Relaxed structures from a DFT study of an adlayer of (CH3)3CN on Mo(110)

They can include metastable forms and reference structures, such as a clean host or a free molecule. Learned potentials proposed many of the starting structures, and made any amorphous part.

A slab (C12H27Mo64N3), relaxed in rev-vdW-DF2 with the first 32 atoms held:
106
Lattice="10.9074 0 0 -3.6358 10.2836 0 0 0 25" pbc="T T F"
Mo 0 0 6
Mo 2.727 0 6
Mo 5.454 0 6
Mo 8.181 0 6
Mo -0.909 2.571 6
Mo 1.818 2.571 6
Mo 4.545 2.571 6
Mo 7.272 2.571 6
Mo -1.818 5.142 6
Mo 0.909 5.142 6
Mo 3.636 5.142 6
Mo 6.363 5.142 6
Mo -2.727 7.713 6
Mo 0 7.713 6
Mo 2.727 7.713 6
Mo 5.454 7.713 6
Mo 0.909 1.285 8.226
Mo 3.636 1.285 8.226
Mo 6.363 1.285 8.226
Mo 9.089 1.285 8.226
Mo 0 3.856 8.226
Mo 2.727 3.856 8.226
Mo 5.454 3.856 8.226
Mo 8.181 3.856 8.226
Mo -0.909 6.427 8.226
Mo 1.818 6.427 8.226
Mo 4.545 6.427 8.226
Mo 7.272 6.427 8.226
Mo -1.818 8.998 8.226
Mo 0.909 8.998 8.226
Mo 3.636 8.998 8.226
Mo 6.363 8.998 8.226
Mo 5.455 0.018 10.429
Mo 4.537 2.546 10.412
Mo 1.837 2.574 10.434
Mo 9.06 5.147 10.449
Mo 0.001 0.001 10.484
Mo 2.738 0.007 10.476
Mo -0.908 2.574 10.472
Mo 7.257 2.577 10.462
Mo 0.898 5.148 10.476
Mo 3.646 5.135 10.469
Mo 6.354 5.141 10.464
Mo -2.718 7.714 10.453
Mo 0.003 7.711 10.486
Mo 2.725 7.717 10.478
Mo 5.472 7.687 10.457
Mo 4.557 10.273 10.473
Mo 3.632 1.265 12.6
Mo 6.33 1.296 12.584
Mo 9.021 1.341 12.64
Mo 2.728 3.825 12.563
Mo 5.447 3.833 12.624
Mo 8.241 3.828 12.627
Mo -0.012 3.884 12.568
Mo -1.821 8.981 12.582
Mo 3.649 8.995 12.563
Mo 0.921 1.262 12.664
Mo -0.897 6.431 12.704
Mo 1.877 6.379 12.655
Mo 4.541 6.455 12.653
Mo 7.29 6.468 12.679
Mo 0.917 8.991 12.681
Mo 6.39 9.024 12.695
N 5.973 5.374 13.925
N 10.372 0.445 13.961
N 0.524 7.381 13.969
H 7.361 3.466 15.272
H 4.886 3.31 15.421
H 8.197 5.046 15.435
C 6.025 5.176 15.41
C 10.387 0.525 15.454
H 0.607 2.397 15.52
H 9.745 2.613 15.52
H 2.737 6.988 15.493
C 0.599 7.408 15.466
H 1.605 0.136 15.641
H 8.218 0.613 15.649
H 3.884 4.774 15.588
H 1.702 5.531 15.581
H -3.038 8.95 15.609
H 1.701 9.288 15.555
H -0.068 9.481 15.629
H -0.749 5.735 15.737
H -1.566 7.322 15.704
H 5.24 9.247 15.651
C 7.33 4.456 15.768
H 5.036 7.061 15.849
H 6.81 7.168 15.762
C -0.342 1.985 15.902
C 4.841 4.315 15.874
C 1.806 6.576 15.916
C 0.771 8.85 15.956
C -2.982 9.983 15.987
C 5.42 10.274 16.001
C 5.973 6.54 16.1
C -0.67 6.788 16.052
H 7.414 4.292 16.854
H -0.333 2.044 17.002
H 4.864 4.199 16.97
H 1.889 6.583 17.016
H 0.823 8.878 17.057
H -2.98 9.958 17.088
H 5.427 10.279 17.102
H 6.032 6.428 17.194
H -0.646 6.818 17.154

A slab (C16H36Mo64N4), relaxed in rev-vdW-DF2 with the first 32 atoms held:
120
Lattice="10.9074 0 0 -3.6358 10.2836 0 0 0 25" pbc="T T F"
Mo 0 0 6
Mo 2.727 0 6
Mo 5.454 0 6
Mo 8.181 0 6
Mo -0.909 2.571 6
Mo 1.818 2.571 6
Mo 4.545 2.571 6
Mo 7.272 2.571 6
Mo -1.818 5.142 6
Mo 0.909 5.142 6
Mo 3.636 5.142 6
Mo 6.363 5.142 6
Mo -2.727 7.713 6
Mo 0 7.713 6
Mo 2.727 7.713 6
Mo 5.454 7.713 6
Mo 0.909 1.285 8.226
Mo 3.636 1.285 8.226
Mo 6.363 1.285 8.226
Mo 9.089 1.285 8.226
Mo 0 3.856 8.226
Mo 2.727 3.856 8.226
Mo 5.454 3.856 8.226
Mo 8.181 3.856 8.226
Mo -0.909 6.427 8.226
Mo 1.818 6.427 8.226
Mo 4.545 6.427 8.226
Mo 7.272 6.427 8.226
Mo -1.818 8.998 8.226
Mo 0.909 8.998 8.226
Mo 3.636 8.998 8.226
Mo 6.363 8.998 8.226
Mo -0.909 2.571 10.385
Mo 4.545 2.57 10.404
Mo -2.727 7.713 10.385
Mo 2.727 7.712 10.404
Mo 0.001 0 10.491
Mo 5.454 0 10.491
Mo 8.17 0.004 10.47
Mo 1.826 2.565 10.494
Mo 7.265 2.575 10.495
Mo -1.818 5.141 10.491
Mo 0.92 5.137 10.47
Mo 3.638 5.141 10.491
Mo 6.353 5.145 10.472
Mo 0.007 7.708 10.493
Mo 5.448 7.716 10.494
Mo -0.898 10.279 10.471
Mo 0.792 1.332 12.596
Mo 6.308 1.354 12.649
Mo 2.785 3.785 12.646
Mo 8.3 3.809 12.6
Mo -1.024 6.475 12.593
Mo 0.964 8.927 12.649
Mo 6.479 8.951 12.596
Mo 3.672 1.281 12.679
Mo 9.079 1.312 12.678
Mo 0.013 3.83 12.68
Mo 5.421 3.857 12.679
Mo 1.852 6.426 12.671
Mo 4.493 6.495 12.652
Mo 7.258 6.455 12.678
Mo -1.803 8.97 12.679
Mo 3.604 8.996 12.671
N 7.765 0.318 13.937
N 1.334 4.816 13.936
N 5.943 5.462 13.947
N -0.482 9.956 13.945
H 7.88 4.027 15.045
H 1.229 1.084 15.083
H -0.579 6.182 15.146
H 6.059 9.22 15.111
H 3.682 8.352 15.348
C 7.917 0.14 15.413
H 3.701 1.867 15.372
H 5.405 3.259 15.362
C 1.206 4.984 15.416
C 6.15 5.288 15.419
H 8.246 5.752 15.361
H 1.807 7.055 15.358
H -2.759 9.644 15.409
C -0.664 10.117 15.421
H 10.001 0.666 15.459
H -0.875 4.455 15.503
H 3.151 5.939 15.598
H 2.342 9.463 15.64
C 1.522 0.202 15.689
C 7.603 4.913 15.655
C -0.24 5.316 15.747
C 5.732 10.09 15.716
H 4.938 0.682 15.808
H 2.532 3.304 15.815
H 6.614 7.359 15.843
H -1.122 8.046 15.845
C 3.885 0.942 15.94
H 6.598 1.819 15.851
H 8.33 2.202 15.917
H 0.801 2.918 15.909
C 5.247 4.177 15.95
H 4.191 4.445 15.861
C 2.107 6.128 15.871
H 0.614 8.425 15.933
C 3.393 9.273 15.879
H 4.882 6.973 15.986
C 1.556 3.683 16.136
C 7.578 1.435 16.15
C 5.893 6.595 16.169
C -0.389 8.805 16.154
H 1.352 0.452 16.75
H 7.795 4.661 16.712
H -0.367 5.571 16.812
H 5.88 9.835 16.779
H 3.7 1.141 17.009
H 5.468 3.96 17.008
H 2.04 6.287 16.96
H 3.492 9.102 16.964
H 7.573 1.267 17.24
H 1.58 3.841 17.227
H -0.474 8.953 17.243
H 6.015 6.439 17.253

A slab (C16H36Mo64N4), relaxed in rev-vdW-DF2 with the first 32 atoms held:
120
Lattice="10.9074 0 0 -3.6358 10.2836 0 0 0 25" pbc="T T F"
Mo 0 0 6
Mo 2.727 0 6
Mo 5.454 0 6
Mo 8.181 0 6
Mo -0.909 2.571 6
Mo 1.818 2.571 6
Mo 4.545 2.571 6
Mo 7.272 2.571 6
Mo -1.818 5.142 6
Mo 0.909 5.142 6
Mo 3.636 5.142 6
Mo 6.363 5.142 6
Mo -2.727 7.713 6
Mo 0 7.713 6
Mo 2.727 7.713 6
Mo 5.454 7.713 6
Mo 0.909 1.285 8.226
Mo 3.636 1.285 8.226
Mo 6.363 1.285 8.226
Mo 9.089 1.285 8.226
Mo 0 3.856 8.226
Mo 2.727 3.856 8.226
Mo 5.454 3.856 8.226
Mo 8.181 3.856 8.226
Mo -0.909 6.427 8.226
Mo 1.818 6.427 8.226
Mo 4.545 6.427 8.226
Mo 7.272 6.427 8.226
Mo -1.818 8.998 8.226
Mo 0.909 8.998 8.226
Mo 3.636 8.998 8.226
Mo 6.363 8.998 8.226
Mo -0.909 2.571 10.385
Mo 4.545 2.571 10.385
Mo -2.728 7.713 10.404
Mo 2.726 7.713 10.404
Mo 1.817 2.571 10.491
Mo 7.271 2.571 10.491
Mo 3.628 5.147 10.494
Mo 9.082 5.147 10.493
Mo 0.901 5.151 10.471
Mo 6.354 5.151 10.47
Mo 0 7.713 10.491
Mo 5.452 7.713 10.491
Mo -3.63 10.279 10.494
Mo -0.902 10.275 10.47
Mo 1.824 10.278 10.495
Mo 4.551 10.275 10.471
Mo 0.825 1.38 12.595
Mo 6.278 1.382 12.598
Mo 2.81 3.76 12.596
Mo 8.264 3.762 12.593
Mo -0.996 6.455 12.649
Mo 4.457 6.457 12.647
Mo 0.993 8.969 12.649
Mo 3.664 1.282 12.679
Mo 9.119 1.281 12.679
Mo -0.031 3.86 12.679
Mo 5.424 3.86 12.68
Mo 1.802 6.458 12.678
Mo 7.257 6.458 12.674
Mo -1.808 8.967 12.673
Mo 3.648 8.967 12.678
Mo 6.445 8.971 12.651
N 0.456 5.433 13.945
N 5.912 5.434 13.938
N -0.467 9.995 13.939
N 4.988 9.995 13.945
H 1.219 1.073 15.101
H 6.639 1.064 15.06
H 2.425 4.089 15.082
H 7.847 4.083 15.127
H -2.433 8.816 15.347
H 8.147 1.97 15.393
H 0.918 3.186 15.421
C 0.67 5.319 15.421
C 6.117 5.356 15.418
H 7.86 6.628 15.364
H 2.355 6.67 15.375
H 3.071 8.772 15.359
C -0.689 10.085 15.415
C 4.759 10.119 15.419
H 2.744 1.941 15.452
H 6.322 3.217 15.482
H 6.354 7.506 15.639
C 2.145 1.057 15.71
C 7.565 1.083 15.673
C 1.5 4.075 15.693
C 6.919 4.104 15.732
H -0.936 7.937 15.666
H 4.092 6.037 15.848
H 0.827 7.459 15.778
H 4.589 7.983 15.802
H 4.757 0.878 15.902
H 10.197 0.949 15.855
H -1.131 4.2 15.851
H 4.308 4.275 15.898
H -1.352 5.963 15.933
C 1.414 6.55 15.933
C 6.891 6.585 15.886
C -1.474 8.864 15.887
C 4.003 8.897 15.933
H 1.327 9.398 15.885
H 6.769 9.469 15.969
C 4.778 5.237 16.144
C 9.716 0.012 16.168
C -0.659 5.145 16.155
C 0.642 10.206 16.157
H 7.263 1.166 16.731
H 1.851 1.116 16.771
H 1.797 4.005 16.753
H 7.207 4.059 16.796
H 1.649 6.456 17.006
H 7.075 6.555 16.973
H -1.679 8.912 16.97
H 3.749 9.005 17
H -0.49 5.117 17.244
H 4.928 5.287 17.235
H 0.476 10.176 17.246
H 9.532 0.058 17.254

A slab (C16H36Mo64N4), relaxed in rev-vdW-DF2 with the first 32 atoms held:
120
Lattice="10.9074 0 0 -3.6358 10.2836 0 0 0 25" pbc="T T F"
Mo 0 0 6
Mo 2.727 0 6
Mo 5.454 0 6
Mo 8.181 0 6
Mo -0.909 2.571 6
Mo 1.818 2.571 6
Mo 4.545 2.571 6
Mo 7.272 2.571 6
Mo -1.818 5.142 6
Mo 0.909 5.142 6
Mo 3.636 5.142 6
Mo 6.363 5.142 6
Mo -2.727 7.713 6
Mo 0 7.713 6
Mo 2.727 7.713 6
Mo 5.454 7.713 6
Mo 0.909 1.285 8.226
Mo 3.636 1.285 8.226
Mo 6.363 1.285 8.226
Mo 9.089 1.285 8.226
Mo 0 3.856 8.226
Mo 2.727 3.856 8.226
Mo 5.454 3.856 8.226
Mo 8.181 3.856 8.226
Mo -0.909 6.427 8.226
Mo 1.818 6.427 8.226
Mo 4.545 6.427 8.226
Mo 7.272 6.427 8.226
Mo -1.818 8.998 8.226
Mo 0.909 8.998 8.226
Mo 3.636 8.998 8.226
Mo 6.363 8.998 8.226
Mo 0.924 5.128 10.396
Mo 6.378 5.129 10.395
Mo -0.894 10.271 10.395
Mo 4.56 10.27 10.396
Mo -0.911 2.574 10.473
Mo 1.822 2.576 10.495
Mo 4.543 2.574 10.473
Mo 7.275 2.576 10.495
Mo 3.631 5.138 10.492
Mo 9.084 5.138 10.492
Mo -2.729 7.716 10.473
Mo 0.004 7.718 10.495
Mo 2.725 7.715 10.473
Mo 5.458 7.718 10.495
Mo 1.813 10.28 10.492
Mo 7.267 10.28 10.492
Mo 1.021 1.211 12.579
Mo 6.475 1.211 12.58
Mo -0.796 6.352 12.58
Mo 4.657 6.353 12.579
Mo 3.624 1.282 12.677
Mo 9.079 1.282 12.679
Mo 0.017 3.875 12.685
Mo 2.681 3.899 12.665
Mo 5.471 3.876 12.685
Mo 8.133 3.899 12.663
Mo 1.807 6.424 12.679
Mo 7.26 6.425 12.678
Mo -1.801 9.018 12.685
Mo 0.861 9.04 12.662
Mo 3.652 9.017 12.686
Mo 6.316 9.041 12.665
N 4.149 2.856 13.952
N 9.598 2.857 13.952
N 2.326 7.998 13.952
N 7.783 7.998 13.953
H 0.548 1.347 15.108
H 6.059 1.391 15.071
H -1.22 6.53 15.072
H 4.177 6.483 15.11
H 4.509 0.545 15.34
H 0.745 3.906 15.296
H 6.155 3.975 15.314
H 8.137 5.688 15.342
H 4.381 9.042 15.297
H -1.116 9.114 15.313
H 9.88 0.558 15.387
C 4.39 2.713 15.423
C 9.833 2.733 15.425
H 2.599 5.699 15.388
C 2.558 7.874 15.426
C 8.023 7.857 15.424
C -0.39 1.402 15.696
C 5.12 1.403 15.663
C -2.158 6.544 15.665
C 3.239 6.542 15.697
H 2.435 1.864 15.828
H 6.064 7.016 15.824
H 7.857 1.952 15.856
C -0.16 3.855 15.922
C 5.261 3.858 15.948
H -0.657 4.824 15.871
H 4.717 4.802 15.941
H 0.579 7.101 15.853
C -2.011 8.999 15.947
C 3.476 8.994 15.923
H -2.552 9.945 15.939
H 2.981 9.963 15.871
H 7.998 3.719 16.038
H 0.727 8.867 16.04
H 2.533 3.629 16.068
H 6.17 8.78 16.073
C 3.071 2.683 16.191
C 8.514 2.765 16.192
C 6.704 7.83 16.191
C 1.239 7.91 16.191
H 5.387 1.283 16.727
H -1.892 6.425 16.729
H -0.134 1.297 16.764
H 3.494 6.436 16.765
H 0.146 3.671 16.965
H 5.589 3.65 16.98
H -1.683 8.792 16.98
H 3.781 8.809 16.966
H 3.262 2.534 17.266
H 8.701 2.645 17.271
H 6.894 7.675 17.266
H 1.425 7.786 17.271

A slab (C16H36Mo64N4), relaxed in rev-vdW-DF2 with the first 32 atoms held:
120
Lattice="10.9074 0 0 -3.6358 10.2836 0 0 0 25" pbc="T T F"
Mo 0 0 6
Mo 2.727 0 6
Mo 5.454 0 6
Mo 8.181 0 6
Mo -0.909 2.571 6
Mo 1.818 2.571 6
Mo 4.545 2.571 6
Mo 7.272 2.571 6
Mo -1.818 5.142 6
Mo 0.909 5.142 6
Mo 3.636 5.142 6
Mo 6.363 5.142 6
Mo -2.727 7.713 6
Mo 0 7.713 6
Mo 2.727 7.713 6
Mo 5.454 7.713 6
Mo 0.909 1.285 8.226
Mo 3.636 1.285 8.226
Mo 6.363 1.285 8.226
Mo 9.089 1.285 8.226
Mo 0 3.856 8.226
Mo 2.727 3.856 8.226
Mo 5.454 3.856 8.226
Mo 8.181 3.856 8.226
Mo -0.909 6.427 8.226
Mo 1.818 6.427 8.226
Mo 4.545 6.427 8.226
Mo 7.272 6.427 8.226
Mo -1.818 8.998 8.226
Mo 0.909 8.998 8.226
Mo 3.636 8.998 8.226
Mo 6.363 8.998 8.226
Mo 0.924 5.128 10.395
Mo 6.377 5.129 10.395
Mo -0.894 10.27 10.395
Mo 4.559 10.27 10.395
Mo -0.911 2.574 10.473
Mo 1.822 2.576 10.495
Mo 4.543 2.574 10.473
Mo 7.275 2.576 10.495
Mo 3.631 5.138 10.492
Mo 9.085 5.138 10.492
Mo 0.004 7.718 10.495
Mo 2.725 7.715 10.473
Mo 5.458 7.718 10.495
Mo 8.178 7.715 10.473
Mo 1.813 10.28 10.492
Mo 7.267 10.279 10.492
Mo 1.021 1.211 12.58
Mo 6.475 1.211 12.58
Mo -0.797 6.352 12.58
Mo 4.657 6.353 12.58
Mo 3.624 1.282 12.678
Mo 9.078 1.281 12.678
Mo 0.016 3.875 12.685
Mo 2.68 3.898 12.664
Mo 5.471 3.875 12.686
Mo 8.133 3.898 12.663
Mo 1.806 6.424 12.679
Mo 7.26 6.423 12.678
Mo -1.801 9.017 12.685
Mo 0.862 9.04 12.664
Mo 3.653 9.017 12.686
Mo 6.316 9.04 12.664
N 4.146 2.856 13.952
N 9.6 2.855 13.952
N 2.328 7.998 13.953
N 7.782 7.997 13.952
H 0.568 1.36 15.092
H 6.029 1.368 15.087
H -1.241 6.509 15.085
H 4.204 6.505 15.09
H 0.73 3.929 15.305
H 6.179 3.937 15.305
H -1.094 9.082 15.307
H 4.366 9.071 15.303
H 4.466 0.55 15.364
H 9.909 0.551 15.368
C 4.384 2.722 15.424
C 9.836 2.723 15.425
H 2.639 5.694 15.371
H 8.104 5.691 15.359
C 2.565 7.866 15.425
C 8.02 7.862 15.424
C -0.37 1.399 15.682
C 5.091 1.401 15.679
C -2.179 6.541 15.677
C 3.268 6.543 15.683
H 2.414 1.914 15.835
H 7.865 1.921 15.842
H 6.053 7.05 15.838
H 0.595 7.063 15.842
C -0.172 3.853 15.933
C 5.278 3.856 15.934
H -0.686 4.814 15.899
H 4.758 4.813 15.902
C -1.995 8.995 15.937
C 3.463 8.998 15.931
H -2.516 9.952 15.91
H 2.949 9.958 15.893
H 2.543 3.678 16.064
H 7.996 3.686 16.056
H 0.725 8.828 16.057
H 6.177 8.814 16.061
C 3.066 2.724 16.192
C 8.517 2.733 16.192
C 1.247 7.875 16.192
C 6.702 7.862 16.192
H -0.109 1.288 16.748
H 5.355 1.289 16.744
H -1.916 6.427 16.742
H 3.532 6.434 16.748
H 0.141 3.659 16.973
H 5.593 3.662 16.973
H -1.677 8.798 16.974
H 3.775 8.807 16.972
H 3.254 2.578 17.269
H 8.705 2.595 17.27
H 1.435 7.737 17.27
H 6.891 7.719 17.269

A slab (C20H45Mo64N5), relaxed in rev-vdW-DF2 with the first 32 atoms held:
134
Lattice="10.9074 0 0 -3.6358 10.2836 0 0 0 25" pbc="T T F"
Mo 0 0 6
Mo 2.727 0 6
Mo 5.454 0 6
Mo 8.181 0 6
Mo -0.909 2.571 6
Mo 1.818 2.571 6
Mo 4.545 2.571 6
Mo 7.272 2.571 6
Mo -1.818 5.142 6
Mo 0.909 5.142 6
Mo 3.636 5.142 6
Mo 6.363 5.142 6
Mo -2.727 7.713 6
Mo 0 7.713 6
Mo 2.727 7.713 6
Mo 5.454 7.713 6
Mo 0.909 1.285 8.226
Mo 3.636 1.285 8.226
Mo 6.363 1.285 8.226
Mo 9.089 1.285 8.226
Mo 0 3.856 8.226
Mo 2.727 3.856 8.226
Mo 5.454 3.856 8.226
Mo 8.181 3.856 8.226
Mo -0.909 6.427 8.226
Mo 1.818 6.427 8.226
Mo 4.545 6.427 8.226
Mo 7.272 6.427 8.226
Mo -1.818 8.998 8.226
Mo 0.909 8.998 8.226
Mo 3.636 8.998 8.226
Mo 6.363 8.998 8.226
Mo 0.017 0.014 10.433
Mo 7.278 2.55 10.434
Mo 3.611 5.102 10.384
Mo 0.012 7.722 10.443
Mo 2.741 7.687 10.434
Mo 2.743 -0.001 10.472
Mo -0.906 2.581 10.452
Mo 1.825 2.577 10.468
Mo 4.5 2.6 10.454
Mo 0.93 5.126 10.493
Mo 6.37 5.129 10.478
Mo 9.08 5.145 10.499
Mo 5.444 7.714 10.463
Mo 8.162 7.709 10.461
Mo 1.83 10.273 10.495
Mo 4.557 10.281 10.504
Mo 5.415 3.874 12.545
Mo 4.511 6.379 12.542
Mo 0.861 1.345 12.564
Mo 6.321 1.329 12.56
Mo 0.11 3.796 12.629
Mo -0.972 6.409 12.634
Mo 1.85 6.417 12.56
Mo 0.998 8.921 12.584
Mo -1.801 9.006 12.643
Mo 6.485 8.995 12.638
Mo 3.627 1.284 12.695
Mo 9.109 1.3 12.669
Mo 8.207 3.914 12.653
Mo 7.23 6.465 12.735
Mo 3.711 9.057 12.79
Mo 2.766 3.859 13.34
N 5.361 7.697 13.878
N -0.355 9.861 13.873
N 7.603 0.553 14.009
N 8.591 5.418 14.056
H 5.871 2.255 14.819
H 7.308 3.284 14.852
H -0.289 3.971 14.876
H 0.282 5.673 14.912
H 9.446 2.448 14.99
N 2.796 3.94 15.135
H 9.855 0.755 15.231
H 3.093 6.954 15.205
H 3.393 8.707 15.187
H 6.535 5.85 15.301
H -1.707 7.539 15.282
C 5.174 7.513 15.346
H -2.447 9.23 15.277
C 7.711 1.185 15.388
C 6.816 2.441 15.363
C -0.368 4.942 15.419
H 4.829 5.363 15.354
H 0.246 7.745 15.356
C -0.366 9.864 15.353
H 4.986 0.825 15.461
H 3.454 1.729 15.488
C -1.812 5.403 15.488
H 1.42 0.64 15.634
C 9.192 1.557 15.587
C 3.705 7.755 15.644
H 1.529 8.91 15.599
C 5.557 6.095 15.734
C 3.966 0.824 15.843
H 7.096 8.286 15.828
C 0.486 8.689 15.849
H 5.842 9.505 15.813
C -1.813 9.921 15.839
C -1.881 6.804 16.07
C 6.063 8.481 16.097
H 0.87 2.718 16.21
H 6.537 2.771 16.371
H 0.023 4.757 16.423
H 1.677 5.949 16.445
H 8.631 3.493 16.53
H 8.046 6.974 16.517
C 7.275 0.381 16.637
H 9.453 1.749 16.641
C 2.655 3.954 16.603
C 8.431 4.555 16.601
H 2.637 10.241 16.558
H 7.357 4.721 16.689
H 3.503 7.821 16.722
H 5.623 6.021 16.831
H 4.001 0.82 16.944
H -1.136 6.927 16.867
H 0.409 8.57 16.942
H -1.902 9.711 16.918
H 4.333 9.87 16.902
C 1.587 2.899 17.018
H 4.395 2.663 17.085
C 2.273 5.361 17.143
H 5.956 8.376 17.19
H 2.062 1.944 17.264
H 4.704 4.391 17.274
C 3.951 3.61 17.383
H 3.18 5.929 17.368
H 7.264 1.091 17.479
H 8.89 4.898 17.543
H 1.038 3.231 17.913
H 1.714 5.257 18.086
H 3.69 3.545 18.452

A slab (C20H45Mo64N5), relaxed in rev-vdW-DF2 with the first 32 atoms held:
134
Lattice="10.9074 0 0 -3.6358 10.2836 0 0 0 25" pbc="T T F"
Mo 0 0 6
Mo 2.727 0 6
Mo 5.454 0 6
Mo 8.181 0 6
Mo -0.909 2.571 6
Mo 1.818 2.571 6
Mo 4.545 2.571 6
Mo 7.272 2.571 6
Mo -1.818 5.142 6
Mo 0.909 5.142 6
Mo 3.636 5.142 6
Mo 6.363 5.142 6
Mo -2.727 7.713 6
Mo 0 7.713 6
Mo 2.727 7.713 6
Mo 5.454 7.713 6
Mo 0.909 1.285 8.226
Mo 3.636 1.285 8.226
Mo 6.363 1.285 8.226
Mo 9.089 1.285 8.226
Mo 0 3.856 8.226
Mo 2.727 3.856 8.226
Mo 5.454 3.856 8.226
Mo 8.181 3.856 8.226
Mo -0.909 6.427 8.226
Mo 1.818 6.427 8.226
Mo 4.545 6.427 8.226
Mo 7.272 6.427 8.226
Mo -1.818 8.998 8.226
Mo 0.909 8.998 8.226
Mo 3.636 8.998 8.226
Mo 6.363 8.998 8.226
Mo 2.713 0.001 10.445
Mo 7.253 2.559 10.422
Mo 0.899 5.128 10.44
Mo 6.361 5.146 10.439
Mo 3.65 5.152 10.425
Mo 0.009 7.72 10.448
Mo 7.274 10.256 10.411
Mo 1.827 2.567 10.475
Mo 4.548 2.574 10.516
Mo 9.986 2.566 10.467
Mo 9.076 5.148 10.465
Mo 2.721 7.716 10.459
Mo 5.454 7.726 10.473
Mo 8.147 7.738 10.497
Mo 4.595 10.244 10.474
Mo 1.808 10.278 10.503
Mo 9.134 1.262 12.545
Mo 0.934 1.285 12.581
Mo 6.46 1.283 12.585
Mo 8.217 3.844 12.606
Mo 2.671 3.933 12.634
Mo -0.908 6.424 12.629
Mo 1.862 6.43 12.63
Mo 4.596 6.364 12.573
Mo 7.134 6.464 12.622
Mo -1.816 9.081 12.584
Mo 0.852 9.065 12.628
Mo 5.416 3.814 12.675
Mo -0.011 3.892 12.671
Mo 3.687 9.004 12.701
Mo 3.784 1.235 12.849
Mo 6.451 9.01 13.35
N 1.338 2.885 13.888
N 2.137 7.968 13.918
N -1.441 4.805 13.963
N 5.291 2.198 14.083
H 7.115 5.196 14.32
H -1.371 7.53 14.518
H 4.288 9.405 14.716
H 7.415 6.931 14.913
H 2.652 10.211 14.94
H 7.635 3.251 15.106
C 7.592 5.854 15.111
H 0.045 6.589 15.124
N 6.573 9.001 15.15
H 7.664 1.492 15.179
C -1.832 5.506 15.248
H 4.557 7.12 15.153
H 2.224 0.82 15.32
H 3.319 2.212 15.332
H -0.876 2.841 15.323
H 5.284 4.532 15.3
C -1.019 6.786 15.291
C 2.618 8.11 15.322
C 3.331 9.44 15.313
H -0.198 1.208 15.362
C 1.284 2.769 15.355
H 3.165 6.027 15.379
C 5.685 2.383 15.541
C 7.212 2.386 15.634
H 0.912 4.897 15.563
H 2.6 4.413 15.671
C 3.591 6.988 15.676
C 2.389 1.818 15.752
C -0.08 2.227 15.758
H 4.583 0.517 16.009
C 1.586 4.132 15.964
H 6.995 5.598 15.987
C 5.195 3.747 16.067
H 0.646 8.724 16.051
H -1.132 7.317 16.245
H -1.989 9.193 16.157
H 3.697 9.735 16.296
H 4.149 3.705 16.381
C 1.512 8.138 16.387
C 5.165 1.289 16.523
C -1.613 4.817 16.613
C 6.782 9.047 16.612
H 9.15 0.577 16.726
H 7.509 2.426 16.694
H 8.774 3.867 16.717
H 1.186 7.128 16.661
H 2.498 1.731 16.842
H -0.559 4.668 16.849
H 3.781 6.968 16.762
H -0.193 2.213 16.853
C -2.693 9.53 16.927
H 0.986 0.331 16.981
H 5.995 0.8 17.044
H 5.786 4.038 16.953
H 5.772 7.113 16.991
H 1.531 4.117 17.066
H 7.537 7.083 17.243
H 4.529 1.735 17.297
C 6.633 7.689 17.34
H 1.915 8.61 17.297
C 5.793 9.999 17.338
H 8.886 5.501 17.375
H 4.886 9.462 17.645
H -2.372 9.135 17.905
H 9.907 0.083 18.26
H 6.498 7.897 18.413
